Relaxed crystal structures

Ag2CuAsO4 (P1), relaxed in r2SCAN:
{"group": "P1", "cell": {"a": 5, "b": 5.061, "c": 5.293, "alpha": 63.66, "beta": 64.98, "gamma": 85.23}, "sites": [["Ag", "1a", 0, 0, 0], ["Ag", "1a", 0.1659, 0.7494, 0.5349], ["Cu", "1a", 0.3824, 0.6056, 0.976], ["As", "1a", 0.7406, 0.3127, 0.4833], ["O", "1a", 0.0925, 0.2619, 0.2621], ["O", "1a", 0.5252, 0.9917, 0.6307], ["O", "1a", 0.6155, 0.5987, 0.256], ["O", "1a", 0.7528, 0.38, 0.7665]]}

AgCuZnSnTe4 (I-4), no spin, relaxed in r2SCAN:
{"group": "I-4", "cell": {"a": 6.27, "c": 12.355}, "sites": [["Ag", "2a", 0, 0, 0], ["Sn", "2b", 0, 0, 0.5], ["Cu", "2c", 0, 0.5, 0.25], ["Zn", "2d", 0, 0.5, 0.75], ["Te", "8g", 0.2429, 0.2541, 0.1367]]}
